Relaxed surfaces of FeWN2 (P63/mmc)

Miller indices refer to the conventional cell with roughly a = 2.9 Å, c = 10.9 Å. A slab's termination, or an adsorbate's site, needn't be the most stable one. Unless it was free, the lattice is the bulk crystal's, which may come from another functional.

A (10-14) slab (12 Fe, 24 N and 12 W atoms, net moment 2 μB), relaxed in r2SCAN:
48
Lattice="2.8699 0 0 0 14.8348 0 0 0 24.6754" pbc="T T F"
N 1.435 2.558 7.423
N 0 14.23 7.369
N 0 9.098 7.741
W 1.435 0.649 7.831
W 1.435 7.645 7.837
Fe 0 3.834 7.883
Fe 0 11.008 8.028
N 1.435 5.595 8.129
N 1.435 12.095 9.123
N 0 0.908 9.358
W 0 13.62 9.439
Fe 1.435 9.777 9.514
Fe 1.435 2.544 9.588
W 0 6.022 9.61
N 1.435 7.59 9.82
N 0 3.99 10.064
N 1.435 13.948 10.942
N 0 10.359 11.036
W 1.435 11.899 11.271
W 1.435 4.418 11.545
Fe 0 8.029 11.53
Fe 0 0.654 11.574
N 0 5.936 11.726
N 1.435 2.358 11.925
N 0 12.321 12.75
N 1.435 8.743 12.949
Fe 1.435 6.65 13.146
W 0 10.261 13.13
Fe 1.435 14.025 13.101
W 0 2.78 13.405
N 1.435 4.32 13.64
N 0 0.731 13.734
N 1.435 10.689 14.612
N 0 7.089 14.855
W 1.435 8.657 15.066
Fe 0 12.135 15.088
W 1.435 1.06 15.236
Fe 0 4.902 15.161
N 1.435 13.771 15.317
N 0 2.584 15.553
N 0 9.084 16.547
Fe 1.435 3.671 16.648
W 0 7.034 16.838
Fe 1.435 10.845 16.792
W 0 14.03 16.844
N 1.435 5.581 16.935
N 1.435 0.449 17.307
N 0 12.121 17.253

A (10-13) slab (20 Fe, 40 N and 20 W atoms, net moment 3.1 μB), relaxed in r2SCAN:
80
Lattice="2.8699 0 0 0 26.5956 0 0 0 25.0297" pbc="T T F"
N 0 24.332 7.905
Fe 0 26.298 7.969
N 1.435 11.095 8.12
W 1.435 22.852 8.074
N 0 4.412 8.249
W 0 9.688 8.234
N 1.435 17.692 8.297
N 1.435 1.139 8.505
Fe 1.435 5.785 8.575
N 0 7.624 8.605
Fe 0 19.033 8.578
N 1.435 20.832 8.598
N 0 14.382 8.69
W 0 2.613 8.869
Fe 0 12.386 8.91
W 1.435 15.839 8.936
Fe 1.435 25.07 9.512
W 0 21.42 10.021
W 1.435 8.133 10.06
N 1.435 22.988 10.052
N 0 9.689 10.172
N 1.435 3 10.32
Fe 0 4.677 10.417
N 0 16.307 10.37
Fe 1.435 17.975 10.43
N 1.435 6.163 10.734
N 1.435 12.738 10.729
N 0 19.473 10.736
W 1.435 0.957 10.803
N 0 26.003 10.77
W 0 14.259 10.85
Fe 1.435 10.409 11.599
Fe 0 23.656 11.642
N 0 21.609 12.139
N 0 1.539 12.232
W 0 6.771 12.163
N 1.435 8.296 12.166
W 1.435 20.086 12.163
N 1.435 14.832 12.282
Fe 1.435 3.165 12.515
Fe 0 16.463 12.515
N 1.435 18.093 12.748
N 0 4.79 12.798
N 0 11.316 12.891
W 1.435 12.839 12.867
N 1.435 24.629 12.864
W 0 26.154 12.867
Fe 0 9.27 13.388
Fe 1.435 22.516 13.43
W 1.435 5.372 14.227
W 0 18.667 14.18
N 1.435 0.167 14.296
N 0 6.922 14.26
N 0 13.452 14.293
N 1.435 20.187 14.3
Fe 0 1.653 14.612
Fe 1.435 14.951 14.6
N 1.435 3.33 14.71
N 0 16.619 14.66
N 0 23.236 14.858
N 1.435 9.937 14.978
W 0 11.505 15.009
W 1.435 24.792 14.969
Fe 1.435 7.855 15.518
W 1.435 17.086 16.094
Fe 0 20.54 16.12
W 0 3.717 16.161
N 0 18.543 16.339
N 1.435 12.093 16.432
N 0 25.302 16.425
Fe 1.435 0.545 16.455
N 1.435 5.191 16.525
Fe 0 13.893 16.452
N 1.435 15.233 16.733
N 0 1.918 16.781
W 0 23.237 16.796
N 1.435 21.83 16.909
W 1.435 10.073 16.955
Fe 0 6.628 17.061
N 0 8.593 17.125

A (0001) slab (4 Fe, 8 N and 4 W atoms, net moment 0.1 μB), relaxed in r2SCAN:
16
Lattice="2.8699 0 0 0 4.9708 0 0 0 25.7507" pbc="T T F"
Fe 0 4.818 7.618
N 1.435 0.791 8.84
N 0 3.347 8.852
W 1.435 2.492 10.061
W 0 0.002 10.176
N 1.435 0.843 11.445
N 0 3.301 11.424
Fe 1.435 2.474 12.842
Fe 0 0.011 12.909
N 0 1.642 14.306
N 1.435 4.155 14.327
W 1.435 2.484 15.575
W 0 4.964 15.689
N 0 1.695 16.911
N 1.435 4.109 16.898
Fe 1.435 2.639 18.133

A (10-10) slab (10 Fe, 20 N and 10 W atoms), relaxed in r2SCAN:
40
Lattice="2.8699 0 0 0 11.0107 0 0 0 26.3386" pbc="T T F"
N 0 6.898 7.58
N 0 9.613 7.579
Fe 1.435 5.566 8.117
Fe 1.435 10.945 8.117
W 1.435 2.75 8.192
W 1.435 8.256 8.249
N 0 1.422 8.901
N 0 4.078 8.899
N 1.435 6.963 9.943
N 1.435 9.549 9.942
W 0 2.751 10.602
Fe 0 5.515 10.796
W 0 8.257 10.757
Fe 0 10.999 10.794
N 1.435 1.46 11.44
N 1.435 4.043 11.439
N 0 6.958 12.41
N 0 9.558 12.409
W 1.435 2.753 13.096
Fe 1.435 0 13.169
Fe 1.435 5.505 13.169
W 1.435 8.258 13.242
N 0 1.453 13.93
N 0 4.053 13.929
N 1.435 6.968 14.9
N 1.435 9.55 14.899
Fe 0 0.011 15.545
Fe 0 5.496 15.543
W 0 2.754 15.581
W 0 8.259 15.737
N 1.435 1.461 16.397
N 1.435 4.047 16.396
N 0 6.933 17.439
N 0 9.588 17.438
W 1.435 2.755 18.089
W 1.435 8.261 18.147
Fe 1.435 0.066 18.222
Fe 1.435 5.445 18.222
N 0 1.398 18.759
N 0 4.113 18.759
